Relaxed point defects in GeMgO3 (C2/m)

Each is one defect in a periodic cell, named by the atoms that it adds and removes. Nearby atoms may have rearranged, and its site needn't be the most stable one. Unless it was free, the lattice is the bulk crystal's, which may come from another functional.

One O vacancy (Ge16Mg16O47, charge +2), relaxed in r2SCAN:
79
Lattice="7.5051 1.5138 -5.6739 -6.3177 7.5689 0.007 5.1302 7.5689 5.6598" pbc="T T T"
O 3.073 6.09 -5.089
Ge 6.071 1.517 -4.518
Ge 6.071 4.547 -4.517
O 7.068 3.025 -4.243
O 0.767 7.594 -4.223
Mg 2.841 4.511 -3.845
Mg 2.762 7.432 -3.684
Mg 2.756 10.743 -3.685
O 4.853 1.495 -3.252
O 4.778 7.583 -3.289
O 4.862 4.519 -3.245
O 2.631 9.086 -2.492
O 2.663 2.99 -2.423
O 2.668 5.982 -2.357
O 2.667 12.193 -2.359
Mg 4.692 9.101 -1.871
Mg 4.685 3.013 -1.822
Mg 4.692 6.018 -1.844
Mg -1.677 7.567 -1.811
Mg 4.717 12.122 -1.795
O 6.791 9.09 -1.473
O 0.489 4.515 -1.36
O 6.779 6.083 -1.448
O 0.482 7.551 -1.415
O 0.484 10.587 -1.437
O 6.833 12.135 -1.434
Ge 7.785 7.585 -1.198
Ge 7.774 10.605 -1.173
Ge 1.504 3.005 -1.11
Ge 1.45 6.032 -1.093
Ge 1.454 9.072 -1.149
Ge 1.42 12.128 -1.122
O 4.378 7.571 -0.59
O 4.467 4.532 -0.521
O -1.959 6.066 -0.536
O -1.965 9.067 -0.538
O 10.777 9.086 -0.536
O 4.472 10.58 -0.545
O 4.429 13.593 -0.478
O 8.226 7.568 0.468
O 1.926 9.053 0.522
O 8.247 10.612 0.487
O 1.884 12.076 0.534
O 1.908 3 0.574
O 1.929 6.089 0.572
Ge 5.013 7.568 0.99
Ge -1.495 6.035 1.126
Ge -1.5 9.088 1.125
Ge 4.883 10.614 1.134
Ge 4.891 4.519 1.152
Ge 4.916 13.632 1.176
O -0.473 4.563 1.443
O 5.916 6.035 1.379
O -0.543 7.565 1.415
O 5.915 9.101 1.371
O -0.476 10.557 1.436
O 5.871 12.108 1.459
Mg 8.028 9.101 1.738
Mg 1.666 4.567 1.827
Mg 1.437 7.582 1.781
Mg 1.649 10.584 1.818
Mg 1.725 13.604 1.758
O 3.689 4.564 2.434
O -2.73 9.077 2.385
O 3.678 10.572 2.414
O 3.683 13.645 2.432
O 4.272 7.569 2.666
O 1.304 15.138 3.091
O 1.516 6.109 3.219
O 1.499 9.046 3.223
O 1.491 12.126 3.243
Ge 5.968 7.57 3.615
Mg 3.52 12.12 3.843
Mg 3.445 5.99 3.927
Mg 3.435 9.153 3.917
O 5.555 9.117 4.377
O -0.751 13.59 4.381
Ge 0.331 12.129 4.556
O 3.208 10.645 5.163

One Mg vacancy (Ge16Mg15O48, charge -1, atomic moments summing to 0.8 μB), loosely relaxed in r2SCAN:
79
Lattice="7.5051 1.5138 -5.6739 -6.3177 7.5689 0.007 5.1302 7.5689 5.6598" pbc="T T T"
O 3.013 6.053 -5.144
Ge 6.105 1.513 -4.508
Ge 6.08 4.557 -4.515
O 7.054 3.043 -4.25
O 0.727 7.544 -4.24
Mg 2.843 4.547 -3.842
Mg 2.864 7.594 -3.823
Mg 2.869 10.567 -3.826
O 4.815 7.442 -3.355
O 4.87 1.516 -3.255
O 4.858 4.536 -3.252
O 2.485 9.085 -2.539
O 2.671 3.019 -2.419
O 2.656 6.038 -2.416
O 9.001 7.56 -2.42
O 2.657 12.127 -2.413
Mg 4.688 6.134 -1.853
Mg 4.688 12.023 -1.859
Mg 4.702 3.047 -1.823
Mg -1.61 7.574 -1.821
O 0.473 4.537 -1.443
O 6.784 6.078 -1.422
O 0.463 7.556 -1.405
O 6.821 9.077 -1.41
O 0.46 10.625 -1.401
O 6.778 12.081 -1.447
Ge 1.447 3.024 -1.154
Ge 7.775 7.589 -1.151
Ge 1.461 9.09 -1.159
Ge 7.766 10.571 -1.151
Ge 1.444 6.059 -1.146
Ge 1.442 12.124 -1.145
O 4.481 13.574 -0.552
O 4.452 4.582 -0.542
O -1.832 6.063 -0.544
O 4.237 7.516 -0.464
O -1.829 9.093 -0.547
O 10.792 9.069 -0.524
O 4.241 10.647 -0.46
O 1.863 3.021 0.519
O 1.884 6.049 0.533
O -4.441 7.564 0.501
O 8.236 7.559 0.523
O 1.832 9.084 0.535
O 8.215 10.61 0.526
O 1.892 12.123 0.533
Ge 4.884 4.545 1.135
Ge -1.435 6.06 1.146
Ge -1.426 9.093 1.139
Ge 4.887 13.607 1.13
Ge 4.854 7.57 1.162
Ge 4.856 10.585 1.165
O -0.43 4.544 1.424
O 5.86 6.072 1.417
O -0.461 7.572 1.446
O 5.847 9.078 1.381
O -0.435 10.621 1.421
O 5.855 12.085 1.429
Mg 1.654 4.529 1.824
Mg 1.631 7.57 1.826
Mg 7.987 9.085 1.798
Mg 1.64 10.596 1.82
Mg 1.649 13.63 1.821
O -2.682 9.204 2.317
O 3.671 4.559 2.404
O 3.657 7.576 2.445
O 3.656 10.588 2.447
O 3.667 13.611 2.4
O 1.484 15.141 3.235
O 1.491 9.091 3.259
O 1.47 12.111 3.255
Mg 3.495 6.037 3.849
Mg 3.487 9.08 3.872
Mg 3.496 12.113 3.852
O 5.602 9.08 4.19
O -0.722 13.617 4.2
Ge 0.235 12.093 4.513
Ge 0.257 15.131 4.498
O 3.26 10.607 5.146

One Ge vacancy (Ge15Mg16O48, charge -4), loosely relaxed in r2SCAN:
79
Lattice="7.5051 1.5138 -5.6739 -6.3177 7.5689 0.007 5.1302 7.5689 5.6598" pbc="T T T"
O 2.986 6.047 -5.118
Ge 6.056 4.56 -4.498
Ge 6.111 1.498 -4.428
O 7.036 3.059 -4.249
O 0.699 7.509 -4.234
Mg 2.711 4.529 -3.842
Mg 2.796 7.616 -3.786
Mg 2.824 10.538 -3.803
O 4.785 1.521 -3.28
O 4.778 4.547 -3.299
O 4.912 7.534 -3.28
O 2.715 9.085 -2.577
O 2.644 3.01 -2.429
O 2.669 6.02 -2.414
O 8.975 7.566 -2.417
O 2.7 12.134 -2.423
Mg 4.691 6 -1.851
Mg 4.687 12.115 -1.872
Mg 4.704 3.022 -1.824
Mg -1.62 7.58 -1.828
Mg 4.46 9.067 -1.834
O 6.809 5.992 -1.464
O 6.772 9.052 -1.515
O 0.287 10.722 -1.462
O 6.801 12.14 -1.504
O 0.5 4.576 -1.359
O 0.271 7.415 -1.425
Ge 7.699 7.516 -1.186
Ge 7.673 10.577 -1.186
Ge 1.432 11.945 -1.188
Ge 1.442 3.068 -1.14
Ge 1.434 6.21 -1.15
O 4.608 7.483 -0.623
O 4.666 10.644 -0.625
O 4.315 4.522 -0.514
O -2.003 6.069 -0.492
O -1.991 9.082 -0.542
O 10.798 9.088 -0.456
O 4.449 13.595 -0.521
O 1.85 3.006 0.542
O 1.969 6.121 0.538
O -4.488 7.555 0.46
O 8.169 7.576 0.481
O 8.129 10.597 0.484
O 1.955 12.058 0.503
O 3.08 9.086 0.878
Ge 4.902 4.586 1.115
Ge -1.4 6.101 1.13
Ge 4.579 7.701 1.093
Ge -1.398 9.122 1.077
Ge 4.572 10.435 1.097
Ge 4.853 13.55 1.169
O -0.437 4.56 1.405
O 5.782 6.118 1.392
O -0.383 7.617 1.379
O 5.753 9.068 1.443
O -0.388 10.62 1.377
O 5.738 12.019 1.444
Mg 1.675 4.548 1.805
Mg 1.771 7.595 1.849
Mg 7.87 9.078 1.773
Mg 1.766 10.592 1.841
Mg 1.575 13.62 1.756
O 3.685 4.522 2.402
O -2.579 9.122 2.363
O 3.572 13.636 2.376
O 3.713 7.44 2.624
O 3.695 10.73 2.617
O 1.447 9.087 3.24
O 1.471 12.137 3.25
O 1.438 15.14 3.198
Mg 3.484 6.019 3.93
Mg 3.494 9.093 3.906
Mg 3.543 12.189 3.895
O 5.58 9.12 4.218
O -0.731 13.605 4.214
Ge 0.264 12.122 4.525
Ge 0.216 15.152 4.46
O 3.216 10.637 5.17

One Ge vacancy (Ge15Mg16O48, charge -3, atomic moments summing to 0.8 μB), loosely relaxed in r2SCAN:
79
Lattice="7.5051 1.5138 -5.6739 -6.3177 7.5689 0.007 5.1302 7.5689 5.6598" pbc="T T T"
O 2.997 6.013 -5.139
Ge 6.07 1.495 -4.458
Ge 6.054 4.554 -4.499
O 7.031 3.04 -4.252
O 0.694 7.523 -4.238
Mg 2.802 10.627 -3.86
Mg 2.714 4.511 -3.844
Mg 2.77 7.526 -3.846
O 4.78 1.52 -3.276
O 4.788 4.543 -3.29
O 4.853 7.574 -3.286
O 2.779 9.084 -2.586
O 2.65 3.014 -2.426
O 2.662 6.031 -2.419
O 8.972 7.566 -2.415
O 2.689 12.121 -2.426
Mg 4.682 12.124 -1.867
Mg 4.735 3.012 -1.821
Mg 4.683 5.995 -1.849
Mg -1.589 7.585 -1.825
Mg 4.628 9.069 -1.797
O 6.803 5.997 -1.465
O 6.782 9.051 -1.51
O 0.367 10.66 -1.488
O 6.791 12.127 -1.508
O 0.487 4.585 -1.368
O 0.343 7.478 -1.448
Ge 1.436 3.076 -1.156
Ge 7.713 7.514 -1.172
Ge 7.691 10.58 -1.182
Ge 1.422 11.968 -1.176
Ge 1.425 6.195 -1.143
O 4.601 7.481 -0.628
O 4.647 10.652 -0.629
O 4.358 4.51 -0.522
O -1.982 6.081 -0.496
O -1.994 9.08 -0.536
O 10.772 9.09 -0.479
O 4.445 13.603 -0.52
O 1.847 3.045 0.525
O 1.962 6.115 0.537
O -4.499 7.556 0.522
O 8.167 7.576 0.496
O 8.136 10.586 0.488
O 1.935 12.072 0.511
O 3.062 9.088 0.842
Ge 4.901 4.588 1.12
Ge -1.42 6.105 1.137
Ge 4.579 7.697 1.094
Ge -1.416 9.116 1.085
Ge 4.568 10.439 1.097
Ge 4.849 13.548 1.168
O -0.464 4.571 1.428
O 5.773 6.126 1.401
O -0.403 7.613 1.392
O 5.748 9.07 1.44
O -0.409 10.606 1.389
O 5.734 12.014 1.439
Mg 1.665 4.565 1.812
Mg 1.766 7.598 1.845
Mg 7.861 9.075 1.789
Mg 1.757 10.589 1.835
Mg 1.574 13.627 1.776
O 3.679 4.517 2.401
O -2.63 9.084 2.364
O 3.582 13.643 2.387
O 3.703 7.446 2.615
O 3.687 10.725 2.612
O 1.447 9.087 3.235
O 1.466 12.132 3.244
O 1.446 15.14 3.236
Mg 3.486 6.021 3.92
Mg 3.494 9.094 3.893
Mg 3.528 12.185 3.891
O 5.59 9.111 4.243
O -0.725 13.614 4.243
Ge 0.254 12.109 4.509
Ge 0.228 15.151 4.499
O 3.227 10.631 5.169

One interstitial O atom (Ge16Mg16O49, charge -2), loosely relaxed in r2SCAN:
81
Lattice="7.5051 1.5138 -5.6739 -6.3177 7.5689 0.007 5.1302 7.5689 5.6598" pbc="T T T"
O 3.082 6.031 -5.116
O 1.973 9.165 -4.936
Ge 6.402 1.567 -4.573
Ge 5.921 4.697 -4.519
O 6.924 3.311 -4.079
O 0.653 7.389 -4.14
Mg 2.725 4.567 -3.788
Mg 2.784 7.603 -3.835
Mg 2.7 10.669 -3.798
O 5.017 1.546 -3.36
O 4.699 4.644 -3.249
O 4.812 7.556 -3.19
O 2.744 3.003 -2.442
O 8.945 7.604 -2.416
O 2.689 9.159 -2.372
O 2.63 12.191 -2.399
O 2.487 6.082 -2.348
Mg 4.764 3.074 -1.936
Mg -1.578 7.634 -1.913
Mg 4.677 9.094 -1.857
Mg 4.648 12.132 -1.868
Mg 4.537 6.096 -1.812
O 0.499 4.381 -1.537
O 0.464 7.723 -1.469
O 6.734 6.076 -1.424
O 6.752 9.112 -1.444
O 0.486 10.643 -1.376
O 6.765 12.117 -1.448
Ge 1.538 2.964 -1.163
Ge 7.708 7.587 -1.167
Ge 1.145 6.056 -1.137
Ge 1.476 9.137 -1.109
Ge 7.748 10.608 -1.145
Ge 1.421 12.165 -1.121
Ge -4.677 7.498 -0.899
O -1.19 6.04 -0.726
O 4.444 4.559 -0.551
O -1.836 9.194 -0.615
O 4.419 10.606 -0.56
O 4.4 13.624 -0.593
O 4.429 7.605 -0.502
O 10.828 9.1 -0.519
O -3.294 7.085 0.291
O 1.918 3.032 0.535
O 1.728 6.075 0.503
O 8.14 7.568 0.509
O 8.134 10.622 0.534
O 1.876 9.109 0.572
O 1.851 12.133 0.556
Ge -1.704 6.218 0.979
Ge 4.833 4.56 1.129
Ge -1.542 9.132 1.084
Ge 4.862 10.567 1.115
Ge 4.782 13.585 1.094
Ge 4.872 7.58 1.169
O -0.638 4.685 1.426
O 5.831 6.058 1.444
O -0.597 7.64 1.43
O 5.86 9.084 1.424
O 5.799 12.087 1.377
O -0.519 10.621 1.452
Mg 1.514 4.583 1.789
Mg 1.554 7.576 1.811
Mg 8.078 9.081 1.814
Mg 1.612 10.605 1.845
Mg 1.586 13.647 1.865
O 3.564 13.555 2.348
O 3.608 4.593 2.388
O 3.628 7.574 2.41
O -2.743 9.144 2.38
O 3.647 10.546 2.391
O 1.461 9.081 3.264
O 1.488 12.093 3.279
O 1.517 15.145 3.279
Mg 3.539 12.062 3.776
Mg 3.503 6.093 3.854
Mg 3.543 9.075 3.878
O 5.746 9.016 4.227
O -0.63 13.623 4.251
Ge 0.262 12.094 4.544
O 3.176 10.625 5.115

One interstitial O atom (Ge16Mg16O49, charge -1, atomic moments summing to 0.9 μB), loosely relaxed in r2SCAN:
81
Lattice="7.5051 1.5138 -5.6739 -6.3177 7.5689 0.007 5.1302 7.5689 5.6598" pbc="T T T"
O 3.042 6.028 -5.123
O 2.122 9.182 -4.972
Ge 6.362 1.56 -4.548
Ge 5.958 4.663 -4.524
O 6.955 3.257 -4.087
O 0.677 7.433 -4.13
Mg 2.76 4.553 -3.821
Mg 2.764 7.574 -3.836
Mg 2.706 10.688 -3.784
O 4.992 1.544 -3.339
O 4.74 4.63 -3.256
O 4.784 7.583 -3.202
O 2.703 3.035 -2.431
O 2.603 6.076 -2.384
O 8.957 7.604 -2.414
O 2.641 9.133 -2.373
O 2.636 12.182 -2.391
Mg 4.728 3.07 -1.909
Mg -1.609 7.627 -1.909
Mg 4.656 12.133 -1.852
Mg 4.615 6.086 -1.812
Mg 4.644 9.101 -1.83
O 0.48 4.503 -1.473
O 6.747 9.105 -1.452
O 6.76 12.113 -1.454
O 6.745 6.076 -1.431
O 0.455 7.623 -1.422
O 0.463 10.635 -1.382
Ge 1.483 3.014 -1.162
Ge 7.721 7.59 -1.164
Ge 7.74 10.606 -1.153
Ge 1.357 6.067 -1.141
Ge 1.425 9.113 -1.109
Ge 1.42 12.151 -1.12
O -1.527 6.034 -0.664
O -1.831 9.165 -0.597
O 4.415 10.616 -0.553
O 4.422 13.631 -0.567
O 4.433 4.557 -0.545
O 4.416 7.596 -0.511
O 10.864 9.102 -0.513
O -3.332 7.015 0.138
O 1.885 3.048 0.529
O 1.809 6.079 0.529
O 8.161 7.574 0.506
O 8.151 10.617 0.521
O 1.846 9.101 0.565
O 1.85 12.131 0.553
Ge 4.838 4.563 1.133
Ge -1.624 6.164 1.086
Ge -1.513 9.133 1.1
Ge 4.862 10.58 1.12
Ge 4.802 13.601 1.118
Ge 4.868 7.585 1.159
O -0.588 4.658 1.442
O 5.831 6.063 1.428
O -0.571 7.621 1.432
O 5.857 9.09 1.406
O 5.805 12.097 1.411
O -0.512 10.621 1.456
Mg 1.563 4.583 1.812
Mg 1.59 7.582 1.829
Mg 8.045 9.092 1.802
Mg 1.61 10.606 1.84
Mg 1.59 13.65 1.845
O 3.619 4.578 2.4
O 3.637 7.578 2.413
O -2.748 9.111 2.365
O 3.644 10.563 2.392
O 3.579 13.584 2.371
O 1.474 15.179 3.233
O 1.464 9.083 3.267
O 1.472 12.1 3.267
Mg 3.503 12.069 3.773
Mg 3.507 6.087 3.858
Mg 3.53 9.078 3.868
O 5.68 9.077 4.19
O -0.666 13.622 4.22
Ge 0.249 12.101 4.533
Ge 0.358 15.106 4.647
O 3.217 10.621 5.116

One interstitial Mg atom (Ge16Mg17O48, charge +2), loosely relaxed in r2SCAN:
81
Lattice="7.5051 1.5138 -5.6739 -6.3177 7.5689 0.007 5.1302 7.5689 5.6598" pbc="T T T"
O 3.229 6.089 -5.092
Ge 6.071 1.522 -4.571
Ge 6.056 4.546 -4.601
O 7.033 3.037 -4.31
O 0.799 7.602 -4.274
Mg 2.87 7.619 -3.857
Mg 2.92 4.543 -3.836
Mg 2.777 10.622 -3.812
O 4.856 1.435 -3.308
O 4.849 7.64 -3.298
O 4.937 4.542 -3.231
O 2.689 3.03 -2.405
O 2.688 6.044 -2.417
O 2.689 9.102 -2.411
O 2.3 12.119 -2.268
Mg 5.272 12.113 -2.047
Mg 4.636 2.919 -1.905
Mg 4.633 6.17 -1.894
Mg -1.622 7.535 -1.857
Mg 4.71 9.12 -1.846
O 6.63 6.266 -1.56
O 0.31 10.381 -1.55
O 0.486 4.508 -1.457
O 0.475 7.505 -1.466
O 6.857 9.168 -1.43
O 7.052 12.129 -1.351
Ge 7.048 4.538 -1.247
Ge 1.46 6.015 -1.152
Ge 7.773 7.609 -1.208
Ge 1.437 9.026 -1.185
Ge 1.471 3.008 -1.128
Ge 7.968 10.581 -1.113
O 4.98 4.537 -0.636
O -1.889 6.027 -0.591
O 10.79 9.046 -0.587
O 4.554 13.508 -0.568
O 4.4 7.636 -0.544
O -1.95 9.05 -0.548
O 4.54 10.74 -0.543
Mg 3.183 12.131 -0.521
O 1.526 12.088 0.395
O 1.911 3.042 0.549
O 1.956 6.012 0.505
O 8.245 7.504 0.455
O -4.424 7.616 0.53
O 1.872 9.102 0.487
O 8.348 10.568 0.57
Ge 4.982 4.548 1.135
Ge -1.462 6.046 1.089
Ge 4.879 7.588 1.111
Ge -1.477 9.028 1.105
Ge 5.042 13.644 1.145
Ge 5.047 10.6 1.158
O -0.476 4.543 1.355
O 5.861 6.094 1.441
O -0.464 7.549 1.387
O 5.937 9.065 1.373
O 6 12.123 1.424
O -0.515 10.54 1.525
Mg 1.583 4.531 1.842
Mg 1.676 7.552 1.774
Mg 8.007 9.029 1.785
Mg 1.599 10.555 1.818
Mg 1.606 13.639 1.806
O 3.695 4.531 2.344
O 3.708 10.62 2.289
O 3.695 13.563 2.268
O 3.692 7.57 2.39
O -2.668 9.102 2.415
O 1.517 6.04 3.229
O 1.575 9.055 3.211
O 1.562 12.118 3.181
O 1.497 15.121 3.225
Mg 3.539 6.051 3.798
Mg 3.558 9.066 3.793
Mg 3.558 12.094 3.775
O 5.628 9.082 4.186
O -0.633 13.582 4.253
Ge 0.294 15.143 4.514
Ge 0.473 12.161 4.56
O 3.223 10.583 5.063

One interstitial Ge atom (Ge17Mg16O48, charge +4), loosely relaxed in r2SCAN:
81
Lattice="7.5051 1.5138 -5.6739 -6.3177 7.5689 0.007 5.1302 7.5689 5.6598" pbc="T T T"
O 3.083 5.958 -5.162
Ge 6.174 4.42 -4.444
O 7.141 2.904 -4.123
O 0.821 7.663 -4.126
Mg 2.922 7.502 -3.949
Mg 2.914 10.665 -3.932
Mg 2.869 4.559 -3.796
O 4.862 4.498 -3.253
O 4.88 7.516 -3.267
O 4.979 1.504 -3.226
Ge 0.591 9.084 -2.827
O 2.628 3.085 -2.414
O 2.639 6.112 -2.427
O 2.517 9.098 -2.448
O 2.636 12.102 -2.407
Mg 5.194 9.085 -2.167
Mg 4.641 6.046 -1.885
Mg 4.625 12.159 -1.847
Mg 4.581 3.104 -1.729
Mg -1.729 7.497 -1.741
O 0.345 7.684 -1.56
O 0.35 10.518 -1.553
O 0.425 4.595 -1.506
O 6.766 6.1 -1.35
O 6.915 9.04 -1.286
O 6.782 12.008 -1.339
Ge 1.327 6.179 -1.238
Ge 7.863 7.484 -1.169
Ge 1.334 12.01 -1.217
Ge 1.387 3.111 -1.141
Ge 7.849 10.591 -1.15
Ge 2.889 9.111 -0.705
O 4.21 7.793 -0.589
O -1.976 9.087 -0.555
O 10.807 9.07 -0.649
O 4.192 10.448 -0.565
O 4.423 4.649 -0.516
O -1.89 5.999 -0.502
O 4.523 13.647 -0.478
O 1.749 6.142 0.449
O 1.894 3.08 0.496
O 8.476 7.719 0.545
O 1.8 12.085 0.46
O -4.34 7.567 0.551
O 1.842 9.095 0.607
O 8.459 10.377 0.564
Ge 9.787 9.059 0.683
Ge 4.906 4.567 1.135
Ge -1.384 5.97 1.135
Ge 4.816 7.579 1.127
Ge -1.431 9.103 1.075
Ge 4.801 10.681 1.153
Ge 4.985 13.729 1.201
O 5.872 6.154 1.321
O 5.752 9.128 1.278
O 5.884 12.075 1.332
O -0.466 10.61 1.412
O -0.423 4.486 1.5
O -0.543 7.566 1.543
Mg 1.659 4.576 1.758
Mg 1.577 7.553 1.835
Mg 1.571 10.629 1.836
Mg 1.702 13.572 1.832
Mg 7.496 9.081 2.131
O 3.692 4.564 2.401
O 3.626 7.568 2.377
O -2.628 9.141 2.401
O 3.608 10.618 2.402
O 3.685 13.623 2.393
O 1.536 6.032 3.242
O 1.448 12.082 3.249
O 1.52 9.083 3.262
O 1.443 15.08 3.258
Mg 3.57 6.02 3.806
Mg 3.566 9.101 3.807
Mg 3.477 12.074 3.891
O 5.671 9.087 4.12
O -0.715 13.607 4.241
Ge 0.236 12.086 4.518
Ge 0.243 15.118 4.582
O 3.374 10.508 5.202

One interstitial Ge atom (Ge17Mg16O48, charge +2), loosely relaxed in r2SCAN:
81
Lattice="7.5051 1.5138 -5.6739 -6.3177 7.5689 0.007 5.1302 7.5689 5.6598" pbc="T T T"
O 3.119 6.068 -5.142
Ge 5.984 1.454 -4.522
Ge 6.21 4.557 -4.466
O 0.695 7.556 -4.221
O 6.941 2.94 -4.07
Mg 2.814 4.604 -3.851
Mg 2.825 7.586 -3.848
Mg 2.737 10.546 -3.736
O 4.863 4.544 -3.317
O 4.774 1.516 -3.233
O 4.82 7.599 -3.234
O 2.686 6.033 -2.412
O 8.974 7.579 -2.4
O 2.71 9.049 -2.383
O 2.713 12.123 -2.406
Mg 5.161 3.037 -2.014
O 2.381 3.025 -1.862
Mg 4.713 6.084 -1.851
Mg -1.624 7.574 -1.82
Mg 4.7 9.072 -1.797
Mg 4.708 12.104 -1.819
O 0.289 4.735 -1.548
O 6.836 6.025 -1.392
O 0.508 7.608 -1.388
O 6.78 9.084 -1.409
O 6.771 12.093 -1.395
O 0.658 10.61 -1.328
Ge 1.446 6.064 -1.166
Ge 0.61 3.023 -1.114
Ge 7.763 7.575 -1.124
Ge 1.561 9.058 -1.063
Ge 7.743 10.586 -1.077
Ge 1.584 12.148 -1.057
O -1.374 3.026 -0.575
O 4.61 4.487 -0.585
O -1.958 6.113 -0.5
O 4.449 7.541 -0.521
O 10.65 9.066 -0.516
O -1.719 9.164 -0.547
O 4.397 10.591 -0.527
O 4.425 13.606 -0.528
Ge 3.156 3.034 -0.151
O 1.909 5.956 0.501
O -4.457 7.646 0.537
O 8.194 7.579 0.545
O 1.201 3.003 0.565
O 1.952 9.055 0.616
O 8.165 10.607 0.614
O 1.983 12.124 0.616
Ge 4.854 10.598 1.137
Ge 4.85 13.604 1.147
Ge 4.952 4.557 1.194
Ge -1.497 6.106 1.161
Ge 4.863 7.574 1.154
Ge -1.347 9.105 1.224
O 5.881 6.074 1.437
O -0.435 7.571 1.432
O 5.84 9.092 1.43
O 5.849 12.101 1.427
O -0.508 4.635 1.527
O -0.381 10.619 1.488
Mg 1.645 7.516 1.826
Mg 7.911 9.043 1.842
Mg 1.638 13.649 1.845
Mg 1.562 4.58 1.906
Mg 1.677 10.593 1.872
O 3.682 4.558 2.413
O 3.626 7.514 2.397
O -2.632 9.065 2.424
O 3.629 13.674 2.408
O 3.707 10.597 2.482
O 1.455 9.096 3.322
O 1.461 12.101 3.284
O 1.473 15.151 3.284
Mg 3.401 8.977 3.8
Mg 3.398 12.221 3.816
Mg 3.484 6.041 3.864
O 5.412 8.883 4.114
O -0.74 13.6 4.259
Ge 0.229 12.098 4.54
Ge 0.235 15.112 4.523

One interstitial Ge atom (Ge17Mg16O48, charge +5, atomic moments summing to 0.9 μB), loosely relaxed in r2SCAN:
81
Lattice="7.5051 1.5138 -5.6739 -6.3177 7.5689 0.007 5.1302 7.5689 5.6598" pbc="T T T"
O 3.099 5.963 -5.166
Ge 6.172 4.432 -4.449
O 7.169 2.923 -4.108
O 0.849 7.639 -4.098
Mg 2.936 7.49 -3.933
Mg 2.926 10.682 -3.908
Mg 2.865 4.553 -3.803
O 4.865 4.501 -3.259
O 4.885 7.524 -3.265
O 4.999 1.505 -3.234
Ge 0.597 9.086 -2.834
O 2.625 3.073 -2.417
O 2.644 6.1 -2.422
O 2.511 9.094 -2.447
O 2.64 12.11 -2.408
Mg 5.179 9.088 -2.141
Mg 4.647 6.047 -1.877
Mg -1.734 7.484 -1.767
Mg 4.627 12.165 -1.838
Mg 4.572 3.111 -1.748
O 0.338 7.673 -1.577
O 0.339 10.531 -1.575
O 0.416 4.594 -1.5
O 6.764 6.099 -1.352
O 6.91 9.043 -1.29
O 6.779 12.013 -1.339
Ge 1.38 3.109 -1.152
Ge 1.336 6.164 -1.233
Ge 7.856 7.489 -1.17
Ge 7.843 10.592 -1.153
Ge 1.341 12.02 -1.215
Ge 2.885 9.105 -0.699
O 4.196 7.785 -0.585
O 10.842 9.074 -0.619
O 4.185 10.442 -0.568
O 4.414 4.639 -0.514
O -1.906 6.01 -0.492
O -1.954 9.075 -0.543
O 4.519 13.654 -0.475
O 1.915 3.074 0.484
O 1.749 6.142 0.453
O -4.358 7.577 0.541
O 8.469 7.726 0.546
O 1.807 12.081 0.459
O 1.804 9.092 0.587
O 8.457 10.382 0.561
Ge 9.771 9.064 0.676
Ge 4.902 4.571 1.138
Ge -1.373 5.973 1.145
Ge 4.81 7.575 1.13
Ge -1.403 9.106 1.109
Ge 4.796 10.677 1.15
Ge 4.983 13.715 1.199
O 5.87 6.152 1.319
O 5.743 9.124 1.273
O 5.883 12.071 1.332
O -0.458 10.617 1.41
O -0.411 4.487 1.491
O -0.526 7.565 1.535
Mg 1.67 4.58 1.766
Mg 1.584 7.555 1.845
Mg 1.577 10.628 1.837
Mg 1.698 13.569 1.823
Mg 7.484 9.079 2.11
O 3.69 4.563 2.404
O 3.621 7.569 2.379
O -2.625 9.136 2.402
O 3.603 10.615 2.398
O 3.685 13.624 2.393
O 1.45 12.089 3.247
O 1.538 6.037 3.251
O 1.52 9.084 3.265
O 1.443 15.087 3.256
Mg 3.563 6.023 3.81
Mg 3.556 9.099 3.803
Mg 3.467 12.072 3.885
O 5.657 9.088 4.124
O -0.721 13.603 4.247
Ge 0.239 12.082 4.514
Ge 0.22 15.117 4.549
O 3.379 10.51 5.199

One interstitial Ge atom (Ge17Mg16O48, charge +3, atomic moments summing to 0.7 μB), loosely relaxed in r2SCAN:
81
Lattice="7.5051 1.5138 -5.6739 -6.3177 7.5689 0.007 5.1302 7.5689 5.6598" pbc="T T T"
O 3.099 5.967 -5.167
Ge 6.17 4.42 -4.45
O 7.148 2.921 -4.128
O 0.828 7.66 -4.129
Mg 2.915 7.505 -3.945
Mg 2.911 10.663 -3.93
Mg 2.867 4.559 -3.803
O 4.86 4.501 -3.255
O 4.876 7.518 -3.269
O 4.995 1.508 -3.209
Ge 0.594 9.085 -2.831
O 2.508 9.091 -2.47
O 2.633 3.081 -2.413
O 2.646 6.103 -2.424
O 9.028 7.543 -2.428
O 2.641 12.103 -2.411
Mg 5.162 9.088 -2.149
Mg 4.643 6.043 -1.877
Mg 4.621 12.158 -1.842
Mg 4.591 3.098 -1.735
Mg -1.722 7.501 -1.744
O 0.351 7.673 -1.554
O 0.429 4.594 -1.502
O 0.354 10.515 -1.547
O 6.752 6.072 -1.365
O 6.766 12.044 -1.363
O 6.896 9.045 -1.298
Ge 1.334 6.178 -1.232
Ge 7.835 7.481 -1.165
Ge 1.34 12.001 -1.214
Ge 1.39 3.11 -1.143
Ge 7.823 10.604 -1.149
Ge 2.877 9.103 -0.703
O 10.823 9.077 -0.654
O 4.215 7.776 -0.59
O -1.976 9.085 -0.55
O 4.203 10.446 -0.572
O 4.413 4.635 -0.512
O -1.885 6.002 -0.504
O 4.507 13.652 -0.48
O 1.892 3.079 0.497
O 1.751 6.133 0.458
O -4.339 7.568 0.547
O 1.818 12.083 0.462
O 8.457 7.722 0.551
O 1.824 9.088 0.617
O 8.445 10.392 0.566
Ge 9.787 9.066 0.68
Ge 4.904 4.557 1.139
Ge -1.385 5.971 1.136
Ge 4.837 7.565 1.127
Ge -1.422 9.098 1.077
Ge 4.821 10.686 1.147
Ge 4.982 13.736 1.198
O 5.885 6.118 1.344
O 5.763 9.123 1.284
O 5.895 12.102 1.346
O -0.46 10.604 1.413
O -0.425 4.487 1.495
O -0.539 7.56 1.539
Mg 1.654 4.573 1.767
Mg 1.582 7.55 1.847
Mg 1.582 10.628 1.838
Mg 1.704 13.574 1.828
Mg 7.509 9.079 2.117
O 3.682 4.559 2.402
O 3.633 7.563 2.375
O -2.627 9.139 2.396
O 3.62 10.623 2.401
O 3.682 13.629 2.396
O 1.458 12.09 3.249
O 1.511 9.089 3.267
O 1.443 15.083 3.262
Mg 3.559 6.022 3.806
Mg 3.56 9.104 3.799
Mg 3.482 12.078 3.884
O 5.668 9.093 4.122
O -0.72 13.614 4.243
Ge 0.237 12.096 4.514
Ge 0.237 15.124 4.579
O 3.376 10.518 5.194
